Relaxed structures from a DFT study of Cu at the Σ5 (310)[001] symmetric tilt grain boundary in fcc Rh

They can include metastable forms and reference structures, such as a clean host or a free molecule. Learned potentials proposed many of the starting structures, and made any amorphous part.

A periodic cell (CuRh151), relaxed in r2SCAN with the first 24 atoms held:
152
Lattice="7.6012 6.0093 0 -7.6012 6.0093 0 0 0 23.541" pbc="T T T"
Rh -1.9 2.79 0.584
Rh 1.9 2.79 0.584
Rh -1.9 8.799 0.584
Rh 1.9 8.799 0.584
Rh 0 0.885 0.99
Rh -3.801 6.894 0.99
Rh 0 6.894 0.99
Rh 3.801 6.894 0.99
Rh -5.701 5.105 1.767
Rh -1.9 5.105 1.767
Rh 1.9 5.105 1.767
Rh 5.701 5.105 1.767
Rh -1.9 2.1 21.774
Rh 1.9 2.1 21.774
Rh -1.9 8.109 21.774
Rh 1.9 8.109 21.774
Rh -3.8 3.89 22.551
Rh 0 3.889 22.551
Rh 3.8 3.89 22.551
Rh 0 9.899 22.551
Rh -5.701 5.795 22.957
Rh -1.9 5.795 22.957
Rh 1.9 5.794 22.957
Rh 5.701 5.795 22.957
Rh -3.799 3.295 2.269
Rh -0.001 3.295 2.27
Rh 3.801 3.298 2.268
Rh 0 9.307 2.269
Rh -5.699 7.51 2.854
Rh -1.899 7.511 2.855
Rh 1.901 7.51 2.853
Rh 5.702 7.508 2.864
Rh -3.801 5.694 3.485
Rh -0.002 5.694 3.485
Rh 3.801 5.696 3.485
Rh -0.002 11.704 3.485
Rh -1.901 3.888 4.113
Rh 1.9 3.891 4.11
Rh -1.901 9.898 4.114
Rh 1.899 9.9 4.11
Rh 0.004 2.094 4.697
Rh -3.801 8.103 4.689
Rh 0 8.103 4.69
Rh 3.796 8.103 4.697
Rh -5.702 6.308 5.266
Rh -1.901 6.314 5.266
Rh 1.9 6.307 5.265
Rh 5.7 6.309 5.272
Rh -3.8 4.501 5.887
Rh -0.004 4.502 5.887
Rh 3.799 4.498 5.893
Rh -0.002 10.507 5.893
Rh -1.903 2.695 6.52
Rh 1.891 2.688 6.505
Rh -1.903 8.706 6.524
Rh 1.905 8.697 6.504
Rh -0.005 0.895 7.093
Rh -3.804 6.911 7.086
Rh -0.005 6.912 7.087
Rh 3.798 6.904 7.092
Rh -5.702 5.112 7.663
Rh -1.903 5.12 7.669
Rh 1.894 5.113 7.663
Rh 5.697 5.106 7.659
Rh -3.802 3.303 8.294
Rh -0.005 3.304 8.294
Rh 3.782 3.299 8.296
Rh 0.013 9.31 8.297
Rh -5.705 7.502 8.924
Rh -1.905 7.509 8.917
Rh 1.895 7.503 8.925
Rh 5.697 7.478 8.937
Rh -3.804 5.709 9.505
Rh -0.004 5.709 9.505
Rh 3.784 5.702 9.5
Rh 0.01 11.712 9.502
Cu -1.907 9.902 9.934
Rh -1.905 3.894 10.001
Rh 1.897 3.899 10.005
Rh 1.897 9.908 10.005
Rh -0.019 2.091 10.805
Rh -3.801 8.118 10.793
Rh -0.004 8.116 10.791
Rh 3.816 8.1 10.804
Rh 5.697 6.116 11.172
Rh -5.693 6.226 11.191
Rh -1.904 6.218 11.181
Rh 1.886 6.226 11.191
Rh -1.902 9.279 12.286
Rh -1.904 3.237 12.355
Rh 1.889 3.225 12.356
Rh 1.904 9.235 12.356
Rh -3.806 5.13 12.76
Rh -0.007 5.13 12.76
Rh 3.775 5.128 12.752
Rh 0.013 11.136 12.752
Rh -5.705 6.92 13.539
Rh -1.905 6.935 13.521
Rh 1.895 6.92 13.539
Rh 5.697 6.923 13.508
Rh -0.008 2.715 14.035
Rh -3.794 8.731 14.014
Rh -0.013 8.732 14.015
Rh 3.801 8.723 14.036
Rh -5.703 4.511 14.623
Rh -1.904 4.519 14.621
Rh 1.893 4.511 14.623
Rh 5.697 4.511 14.605
Rh -0.008 0.316 15.244
Rh -3.8 6.331 15.245
Rh -0.007 6.331 15.246
Rh 3.803 6.325 15.244
Rh -1.902 2.12 15.873
Rh 1.904 2.124 15.874
Rh -1.902 8.133 15.872
Rh 1.895 8.133 15.874
Rh 3.8 3.917 16.448
Rh -0.004 9.926 16.448
Rh -3.802 3.916 16.454
Rh -0.003 3.917 16.454
Rh -5.703 5.708 17.028
Rh -1.904 5.708 17.03
Rh 1.897 5.708 17.028
Rh 5.698 5.706 17.024
Rh -0.001 1.506 17.649
Rh 3.797 7.516 17.649
Rh -3.802 7.517 17.651
Rh -0.003 7.517 17.651
Rh -1.901 3.315 18.275
Rh 1.9 3.316 18.274
Rh -1.901 9.325 18.274
Rh 1.898 9.325 18.274
Rh -3.804 5.106 18.852
Rh -0.002 5.106 18.852
Rh 3.798 5.106 18.851
Rh -0.002 11.115 18.85
Rh -5.704 6.901 19.427
Rh -1.904 6.901 19.428
Rh 1.896 6.901 19.427
Rh 5.697 6.901 19.425
Rh -0.001 2.695 20.056
Rh -3.802 8.705 20.057
Rh -0.002 8.705 20.057
Rh 3.798 8.705 20.056
Rh -5.701 4.51 20.686
Rh -1.9 4.51 20.685
Rh 1.901 4.51 20.686
Rh 5.701 4.51 20.685
Rh -0.001 0.295 21.27
Rh -3.801 6.305 21.272
Rh 0 6.305 21.271
Rh 3.8 6.305 21.27

A periodic cell (CuRh151), relaxed in r2SCAN with the first 24 atoms held:
152
Lattice="7.6012 6.0093 0 -7.6012 6.0093 0 0 0 23.541" pbc="T T T"
Rh -1.9 2.79 0.584
Rh 1.9 2.79 0.584
Rh -1.9 8.799 0.584
Rh 1.9 8.799 0.584
Rh 0 0.885 0.99
Rh -3.801 6.894 0.99
Rh 0 6.894 0.99
Rh 3.801 6.894 0.99
Rh -5.701 5.105 1.767
Rh -1.9 5.105 1.767
Rh 1.9 5.105 1.767
Rh 5.701 5.105 1.767
Rh -1.9 2.1 21.774
Rh 1.9 2.1 21.774
Rh -1.9 8.109 21.774
Rh 1.9 8.109 21.774
Rh -3.8 3.89 22.551
Rh 0 3.889 22.551
Rh 3.8 3.89 22.551
Rh 0 9.899 22.551
Rh -5.701 5.795 22.957
Rh -1.9 5.795 22.957
Rh 1.9 5.794 22.957
Rh 5.701 5.795 22.957
Rh -3.8 3.3 2.268
Rh 0 3.301 2.268
Rh 3.8 3.303 2.266
Rh 0 9.312 2.267
Rh -1.899 1.504 2.854
Rh 1.902 1.506 2.852
Rh -1.9 7.514 2.856
Rh 1.9 7.515 2.852
Rh -3.801 5.699 3.485
Rh -0.001 5.7 3.485
Rh 3.796 5.703 3.484
Rh 0.003 11.713 3.485
Rh -1.901 3.897 4.114
Rh 1.9 3.894 4.112
Rh -1.901 9.908 4.113
Rh 1.899 9.903 4.111
Rh 0 2.1 4.686
Rh -3.801 8.111 4.689
Rh 0.001 8.11 4.689
Rh 3.801 8.11 4.686
Rh -5.701 6.32 5.263
Rh -1.902 6.322 5.271
Rh 1.9 6.32 5.262
Rh 5.7 6.324 5.269
Rh -3.8 4.511 5.887
Rh -0.004 4.511 5.888
Rh 3.797 4.51 5.887
Rh 0 10.521 5.887
Rh -1.903 2.705 6.513
Rh 1.895 2.706 6.508
Rh -1.903 8.711 6.5
Rh 1.9 8.715 6.508
Rh -0.003 0.911 7.087
Rh -3.809 6.919 7.087
Rh 0.002 6.919 7.087
Rh 3.796 6.92 7.088
Rh -5.701 5.125 7.661
Rh -1.904 5.138 7.669
Rh 1.894 5.125 7.662
Rh 5.698 5.117 7.665
Rh -3.799 3.327 8.291
Rh -0.007 3.327 8.292
Rh 3.798 3.314 8.287
Rh -0.004 9.322 8.287
Rh -1.904 1.507 8.924
Rh 1.899 1.508 8.915
Cu -1.905 7.524 8.874
Rh 1.893 7.518 8.915
Rh -3.793 5.738 9.512
Rh -0.014 5.739 9.51
Rh 3.794 5.716 9.502
Rh 0.001 11.727 9.502
Rh -1.904 3.932 10.011
Rh 1.888 3.923 10.008
Rh -1.904 9.896 9.991
Rh 1.906 9.931 10.007
Rh -0.011 2.119 10.78
Rh 3.807 8.128 10.781
Rh -3.804 8.156 10.763
Rh -0.004 8.157 10.76
Rh -5.705 6.236 11.189
Rh 1.897 6.238 11.188
Rh 5.698 6.199 11.182
Rh -1.904 6.281 11.162
Rh 1.889 9.21 12.35
Rh -1.904 3.208 12.354
Rh 1.904 3.202 12.35
Rh -1.904 9.214 12.351
Rh -3.811 5.103 12.743
Rh -0.003 5.103 12.744
Rh 3.791 5.108 12.752
Rh -0.005 11.117 12.753
Rh -5.705 6.9 13.542
Rh -1.905 6.891 13.536
Rh 1.894 6.9 13.542
Rh 5.696 6.9 13.531
Rh -0.004 2.695 14.034
Rh -3.803 8.705 14.041
Rh -0.006 8.704 14.041
Rh 3.796 8.704 14.034
Rh -1.905 4.492 14.619
Rh 1.894 4.491 14.619
Rh -1.905 10.503 14.618
Rh 1.896 10.501 14.618
Rh -3.803 6.306 15.25
Rh -0.004 0.3 15.251
Rh -0.005 6.307 15.25
Rh 3.798 6.309 15.251
Rh -1.902 2.104 15.879
Rh 1.899 2.105 15.88
Rh -1.902 8.113 15.877
Rh 1.899 8.114 15.881
Rh -3.803 3.901 16.454
Rh -0.002 3.9 16.454
Rh 3.798 3.902 16.453
Rh -0.002 9.912 16.453
Rh -5.705 5.692 17.031
Rh -1.904 5.692 17.032
Rh 1.897 5.693 17.032
Rh 5.697 5.692 17.032
Rh -0.003 1.494 17.655
Rh -3.803 7.503 17.654
Rh -0.002 7.503 17.654
Rh 3.799 7.503 17.655
Rh -1.902 3.305 18.277
Rh 1.899 3.304 18.276
Rh -1.902 9.313 18.275
Rh 1.899 9.314 18.277
Rh -3.804 5.096 18.853
Rh -0.003 5.096 18.854
Rh 3.798 5.096 18.854
Rh -0.003 11.105 18.853
Rh -5.705 6.893 19.429
Rh -1.904 6.893 19.429
Rh 1.897 6.892 19.429
Rh 5.697 6.893 19.429
Rh -0.002 2.689 20.058
Rh -3.803 8.697 20.057
Rh -0.002 8.698 20.057
Rh 3.799 8.699 20.058
Rh -1.901 4.505 20.687
Rh 1.9 4.505 20.687
Rh -1.901 10.514 20.686
Rh 1.9 10.515 20.687
Rh -0.001 0.292 21.272
Rh -3.801 6.301 21.272
Rh -0.001 6.301 21.272
Rh 3.8 6.301 21.273

A periodic cell (CuRh151), relaxed in r2SCAN with the first 24 atoms held:
152
Lattice="7.6012 6.0093 0 -7.6012 6.0093 0 0 0 23.541" pbc="T T T"
Rh -1.9 2.79 0.584
Rh 1.9 2.79 0.584
Rh -1.9 8.799 0.584
Rh 1.9 8.799 0.584
Rh 0 0.885 0.99
Rh -3.801 6.894 0.99
Rh 0 6.894 0.99
Rh 3.801 6.894 0.99
Rh -5.701 5.105 1.767
Rh -1.9 5.105 1.767
Rh 1.9 5.105 1.767
Rh 5.701 5.105 1.767
Rh -1.9 2.1 21.774
Rh 1.9 2.1 21.774
Rh -1.9 8.109 21.774
Rh 1.9 8.109 21.774
Rh -3.8 3.89 22.551
Rh 0 3.889 22.551
Rh 3.8 3.89 22.551
Rh 0 9.899 22.551
Rh -5.701 5.795 22.957
Rh -1.9 5.795 22.957
Rh 1.9 5.794 22.957
Rh 5.701 5.795 22.957
Rh -3.801 3.297 2.269
Rh 0 3.297 2.269
Rh 3.801 3.295 2.272
Rh 0 9.304 2.272
Rh -1.899 1.501 2.855
Rh -5.7 7.51 2.855
Rh -1.899 7.511 2.857
Rh 1.902 7.509 2.855
Rh -3.801 5.693 3.485
Rh -0.001 5.693 3.485
Rh 3.801 5.692 3.487
Rh -0.002 11.701 3.487
Rh -1.901 3.889 4.113
Rh 1.898 3.889 4.113
Rh -1.901 9.894 4.124
Rh 1.901 9.898 4.113
Rh 0 2.092 4.69
Rh -3.802 8.101 4.691
Rh 0.002 8.101 4.692
Rh 3.801 8.101 4.69
Rh -5.701 6.311 5.265
Rh -1.901 6.308 5.269
Rh 1.898 6.311 5.266
Rh 5.7 6.309 5.267
Rh -3.802 4.498 5.891
Rh -0.002 4.499 5.891
Rh 3.791 4.501 5.896
Rh 0.006 10.51 5.895
Rh -1.903 2.69 6.512
Rh 1.899 2.685 6.515
Rh -1.903 8.698 6.513
Rh 1.897 8.694 6.515
Rh -0.001 0.899 7.087
Rh -3.801 6.903 7.099
Rh -0.007 6.903 7.099
Rh 3.794 6.908 7.087
Rh -5.699 5.11 7.668
Rh -1.903 5.11 7.681
Rh 1.892 5.11 7.669
Rh 5.698 5.116 7.667
Rh -3.801 3.308 8.299
Rh -0.006 3.308 8.3
Rh 3.8 3.299 8.294
Rh -0.005 9.308 8.294
Rh -5.701 7.499 8.927
Rh -1.905 7.493 8.916
Rh 1.89 7.499 8.928
Rh 5.696 7.498 8.921
Rh -3.802 5.689 9.526
Rh -0.007 5.689 9.529
Rh 3.799 5.701 9.501
Rh -0.006 11.71 9.502
Rh -1.904 3.888 10.005
Rh 1.911 3.887 10.008
Rh -1.904 9.897 10
Rh 1.882 9.896 10.006
Rh 0.003 2.095 10.794
Rh -3.795 8.1 10.815
Rh -0.012 8.102 10.817
Rh 3.793 8.105 10.794
Rh -5.71 6.21 11.182
Cu -1.906 6.192 11.182
Rh 1.902 6.21 11.182
Rh 5.697 6.209 11.186
Rh -1.904 3.23 12.35
Rh 1.891 3.229 12.354
Rh -1.904 9.248 12.351
Rh 1.903 9.24 12.353
Rh -3.809 5.14 12.737
Rh -0.003 5.138 12.737
Rh 3.793 5.135 12.76
Rh -0.005 11.144 12.76
Rh -5.711 6.926 13.53
Rh -1.905 6.933 13.503
Rh 1.901 6.927 13.53
Rh 5.697 6.923 13.532
Rh -0.009 2.719 14.033
Rh -3.808 8.734 14.027
Rh 0.001 8.735 14.026
Rh 3.802 8.729 14.032
Rh -5.695 4.52 14.614
Rh -1.904 4.526 14.603
Rh 1.887 4.519 14.614
Rh 5.696 4.517 14.622
Rh -0.002 0.322 15.249
Rh -3.796 6.329 15.23
Rh -0.011 6.329 15.23
Rh 3.797 6.332 15.249
Rh -1.901 2.125 15.877
Rh 1.9 2.123 15.874
Rh -1.901 8.134 15.864
Rh 1.898 8.133 15.874
Rh -3.8 3.921 16.45
Rh -0.005 3.921 16.45
Rh 3.791 3.92 16.445
Rh 0.006 9.93 16.445
Rh -5.701 5.711 17.027
Rh -1.903 5.712 17.023
Rh 1.894 5.711 17.027
Rh 5.698 5.708 17.029
Rh -3.803 7.517 17.648
Rh -0.002 7.517 17.648
Rh -0.002 1.509 17.651
Rh 3.798 7.518 17.651
Rh -1.902 3.318 18.274
Rh 1.897 3.317 18.273
Rh -1.902 9.322 18.262
Rh 1.901 9.326 18.273
Rh 3.798 5.106 18.849
Rh -0.002 11.116 18.849
Rh -3.802 5.107 18.851
Rh -0.004 5.107 18.85
Rh -5.704 6.902 19.427
Rh -1.904 6.902 19.426
Rh 1.897 6.901 19.427
Rh 5.697 6.902 19.427
Rh -0.002 2.697 20.057
Rh -3.802 8.705 20.055
Rh -0.002 8.705 20.055
Rh 3.799 8.705 20.057
Rh -5.701 4.51 20.686
Rh -1.901 4.51 20.686
Rh 1.9 4.511 20.685
Rh 5.7 4.509 20.682
Rh -0.001 0.295 21.27
Rh -3.801 6.305 21.271
Rh -0.001 6.306 21.271
Rh 3.8 6.304 21.27

A periodic cell (CuRh151), relaxed in r2SCAN with the first 24 atoms held:
152
Lattice="7.6012 6.0093 0 -7.6012 6.0093 0 0 0 23.541" pbc="T T T"
Rh -1.9 2.79 0.584
Rh 1.9 2.79 0.584
Rh -1.9 8.799 0.584
Rh 1.9 8.799 0.584
Rh 0 0.885 0.99
Rh -3.801 6.894 0.99
Rh 0 6.894 0.99
Rh 3.801 6.894 0.99
Rh -5.701 5.105 1.767
Rh -1.9 5.105 1.767
Rh 1.9 5.105 1.767
Rh 5.701 5.105 1.767
Rh -1.9 2.1 21.774
Rh 1.9 2.1 21.774
Rh -1.9 8.109 21.774
Rh 1.9 8.109 21.774
Rh -3.8 3.89 22.551
Rh 0 3.889 22.551
Rh 3.8 3.89 22.551
Rh 0 9.899 22.551
Rh -5.701 5.795 22.957
Rh -1.9 5.795 22.957
Rh 1.9 5.794 22.957
Rh 5.701 5.795 22.957
Rh -3.801 3.3 2.268
Rh 0 3.3 2.267
Rh 3.801 3.301 2.266
Rh 0 9.309 2.268
Rh -1.899 1.504 2.855
Rh 1.903 1.505 2.854
Rh -1.9 7.514 2.854
Rh 1.901 7.513 2.855
Rh -3.801 5.7 3.483
Rh -0.002 5.7 3.483
Rh 3.8 5.698 3.488
Rh 0 11.709 3.482
Rh -1.9 3.896 4.112
Rh 1.899 3.898 4.112
Rh -1.901 9.907 4.112
Rh 1.899 9.905 4.111
Rh 0.003 2.102 4.687
Rh -3.801 8.111 4.689
Rh -0.003 8.111 4.688
Rh 3.8 8.109 4.687
Rh -5.7 6.32 5.265
Rh -1.903 6.321 5.265
Rh 1.893 6.322 5.269
Rh 5.706 6.322 5.268
Rh -3.802 4.51 5.886
Rh 0 4.51 5.888
Rh 3.799 4.516 5.884
Rh -0.003 10.52 5.888
Rh -1.901 2.701 6.505
Rh 1.901 2.705 6.512
Rh -1.907 8.715 6.513
Rh 1.896 8.71 6.506
Rh 0.001 0.912 7.087
Rh -3.804 6.925 7.091
Rh -0.007 6.922 7.087
Rh 3.797 6.923 7.09
Rh -5.703 5.125 7.661
Rh -1.903 5.125 7.661
Rh 1.898 5.125 7.667
Rh 5.697 5.125 7.666
Rh -3.803 3.313 8.287
Rh -0.004 3.324 8.291
Rh 3.798 3.322 8.31
Rh -0.002 9.333 8.29
Rh -1.904 1.507 8.915
Rh 1.903 1.504 8.919
Rh -1.911 7.513 8.92
Rh 1.896 7.515 8.915
Rh -3.804 5.708 9.49
Rh -0.008 5.721 9.513
Rh 3.798 5.713 9.511
Rh 0.001 11.73 9.511
Rh -1.909 3.919 10.008
Rh 1.885 3.914 10.017
Rh -1.892 9.924 10.016
Rh 1.902 9.928 10.007
Rh -0.003 2.12 10.771
Cu -3.805 8.132 10.788
Rh 0 8.129 10.771
Rh 3.798 8.137 10.781
Rh -5.694 6.246 11.188
Rh -1.915 6.249 11.189
Rh 1.895 6.238 11.189
Rh 5.7 6.239 11.189
Rh 1.901 3.193 12.342
Rh -1.908 9.201 12.341
Rh -1.903 3.209 12.354
Rh 1.896 9.219 12.354
Rh -3.807 5.114 12.748
Rh -0.005 5.112 12.748
Rh 3.794 5.11 12.742
Rh -0.007 11.12 12.748
Rh -5.704 6.899 13.54
Rh -1.907 6.899 13.54
Rh 1.897 6.904 13.541
Rh 5.695 6.904 13.541
Rh -0.006 2.697 14.038
Rh -3.804 8.712 14.033
Rh -0.002 8.707 14.038
Rh 3.797 8.71 14.039
Rh -1.905 4.497 14.621
Rh 1.893 4.494 14.613
Rh -1.903 10.503 14.613
Rh 1.896 10.506 14.621
Rh -0.003 0.301 15.251
Rh -3.804 6.311 15.253
Rh -0.003 6.311 15.252
Rh 3.798 6.31 15.251
Rh -1.9 2.108 15.881
Rh 1.9 2.107 15.878
Rh -1.902 8.117 15.879
Rh 1.898 8.118 15.881
Rh -3.803 3.904 16.457
Rh -0.001 3.904 16.454
Rh 3.798 3.905 16.452
Rh -0.002 9.913 16.454
Rh -5.705 5.696 17.033
Rh -1.904 5.696 17.032
Rh 1.897 5.694 17.03
Rh 5.698 5.694 17.03
Rh -0.002 1.496 17.655
Rh -3.803 7.507 17.655
Rh -0.003 7.506 17.655
Rh 3.798 7.505 17.654
Rh -1.902 3.306 18.278
Rh 1.899 3.307 18.277
Rh -1.901 9.316 18.277
Rh 1.899 9.316 18.278
Rh -3.803 5.098 18.855
Rh -0.003 5.098 18.854
Rh 3.798 5.097 18.852
Rh -0.003 11.107 18.854
Rh -5.704 6.895 19.43
Rh -1.904 6.894 19.43
Rh 1.896 6.893 19.429
Rh 5.698 6.893 19.429
Rh -0.002 2.69 20.058
Rh -3.802 8.699 20.058
Rh -0.002 8.699 20.058
Rh 3.799 8.699 20.058
Rh -5.701 4.506 20.688
Rh -1.901 4.506 20.687
Rh 1.901 4.506 20.687
Rh 5.7 4.506 20.687
Rh -0.001 0.293 21.273
Rh -3.801 6.302 21.273
Rh 0 6.302 21.273
Rh 3.8 6.301 21.272

A periodic cell (CuRh151), relaxed in r2SCAN with the first 24 atoms held:
152
Lattice="7.6012 6.0093 0 -7.6012 6.0093 0 0 0 23.541" pbc="T T T"
Rh -1.9 2.79 0.584
Rh 1.9 2.79 0.584
Rh -1.9 8.799 0.584
Rh 1.9 8.799 0.584
Rh 0 0.885 0.99
Rh -3.801 6.894 0.99
Rh 0 6.894 0.99
Rh 3.801 6.894 0.99
Rh -5.701 5.105 1.767
Rh -1.9 5.105 1.767
Rh 1.9 5.105 1.767
Rh 5.701 5.105 1.767
Rh -1.9 2.1 21.774
Rh 1.9 2.1 21.774
Rh -1.9 8.109 21.774
Rh 1.9 8.109 21.774
Rh -3.8 3.89 22.551
Rh 0 3.889 22.551
Rh 3.8 3.89 22.551
Rh 0 9.899 22.551
Rh -5.701 5.795 22.957
Rh -1.9 5.795 22.957
Rh 1.9 5.794 22.957
Rh 5.701 5.795 22.957
Rh -3.801 3.295 2.275
Rh 0 3.298 2.268
Rh 3.8 3.299 2.267
Rh 0 9.307 2.267
Rh -1.898 1.504 2.853
Rh 1.901 1.503 2.854
Rh -1.899 7.512 2.854
Rh 1.9 7.513 2.853
Rh -3.802 5.697 3.483
Rh 0 5.697 3.482
Rh 3.8 5.696 3.485
Rh -0.002 11.706 3.483
Rh -1.895 3.896 4.117
Rh 1.901 3.891 4.112
Rh -1.902 9.901 4.113
Rh 1.893 9.905 4.117
Rh -0.002 2.096 4.69
Rh -3.8 8.103 4.688
Rh 0.001 8.105 4.69
Rh 3.801 8.111 4.68
Rh -5.704 6.314 5.264
Rh -1.9 6.314 5.263
Rh 1.901 6.315 5.266
Rh 5.698 6.315 5.267
Rh -3.802 4.51 5.891
Rh 0.004 4.506 5.891
Rh 3.799 4.502 5.895
Rh -0.007 10.515 5.89
Rh -1.905 2.693 6.511
Rh 1.9 2.692 6.509
Rh -1.905 8.701 6.509
Rh 1.899 8.702 6.511
Rh -0.008 0.903 7.086
Rh -3.805 6.911 7.087
Rh 0 6.913 7.087
Rh 3.797 6.915 7.082
Rh -5.708 5.113 7.662
Rh -1.901 5.114 7.662
Rh 1.901 5.111 7.664
Rh 5.693 5.111 7.665
Rh -3.804 3.305 8.293
Rh -0.003 3.306 8.289
Rh 3.797 3.301 8.299
Rh -0.004 9.316 8.29
Rh 1.89 1.494 8.918
Rh -1.901 7.504 8.919
Rh 1.912 7.502 8.921
Rh 5.681 7.503 8.921
Rh -3.804 5.707 9.501
Rh 0.01 5.711 9.51
Cu 3.796 5.693 9.464
Rh -0.016 11.72 9.509
Rh -1.901 3.902 10.004
Rh 1.888 3.904 10.005
Rh -1.896 9.914 10.005
Rh 1.894 9.911 10.005
Rh -0.01 2.11 10.787
Rh -3.803 8.126 10.774
Rh 0.004 8.119 10.787
Rh 3.798 8.133 10.803
Rh -5.705 6.22 11.184
Rh -1.903 6.22 11.184
Rh 1.938 6.209 11.163
Rh 5.655 6.208 11.163
Rh -1.901 3.223 12.355
Rh 1.901 3.22 12.357
Rh -1.907 9.231 12.357
Rh 1.894 9.232 12.355
Rh 0 5.125 12.744
Rh -0.013 11.135 12.744
Rh -3.807 5.127 12.757
Rh 3.794 5.117 12.77
Rh -5.706 6.914 13.534
Rh -1.906 6.914 13.534
Rh 1.899 6.91 13.524
Rh 5.692 6.91 13.524
Rh -0.003 2.71 14.033
Rh -3.804 8.719 14.042
Rh -0.004 8.719 14.032
Rh 3.797 8.719 14.028
Rh -1.903 4.508 14.62
Rh 1.893 4.505 14.625
Rh 5.699 4.505 14.625
Rh 1.894 10.518 14.62
Rh -0.006 0.312 15.246
Rh 0 6.322 15.246
Rh 3.797 6.319 15.248
Rh -3.803 6.319 15.251
Rh -1.901 2.116 15.874
Rh 1.898 2.115 15.88
Rh -1.9 8.124 15.88
Rh 1.899 8.125 15.874
Rh -3.803 3.91 16.451
Rh -0.003 3.911 16.454
Rh 3.798 3.911 16.456
Rh -0.001 9.921 16.454
Rh -5.705 5.702 17.03
Rh -1.903 5.702 17.03
Rh 1.897 5.703 17.031
Rh 5.697 5.703 17.031
Rh -0.003 1.502 17.654
Rh -3.803 7.511 17.654
Rh -0.001 7.511 17.654
Rh 3.798 7.511 17.652
Rh -1.903 3.31 18.274
Rh 1.899 3.312 18.277
Rh -1.901 9.321 18.277
Rh 1.9 9.32 18.274
Rh -3.803 5.102 18.852
Rh -0.003 5.102 18.853
Rh 3.798 5.102 18.854
Rh -0.002 11.111 18.853
Rh -5.705 6.898 19.428
Rh -1.904 6.898 19.429
Rh 1.897 6.898 19.429
Rh 5.697 6.898 19.429
Rh -0.002 2.693 20.057
Rh -3.802 8.702 20.059
Rh -0.001 8.703 20.057
Rh 3.799 8.702 20.058
Rh -5.701 4.508 20.686
Rh -1.9 4.507 20.686
Rh 1.9 4.508 20.687
Rh 5.701 4.508 20.687
Rh 0 0.294 21.271
Rh -3.801 6.303 21.271
Rh -0.001 6.304 21.272
Rh 3.8 6.304 21.273
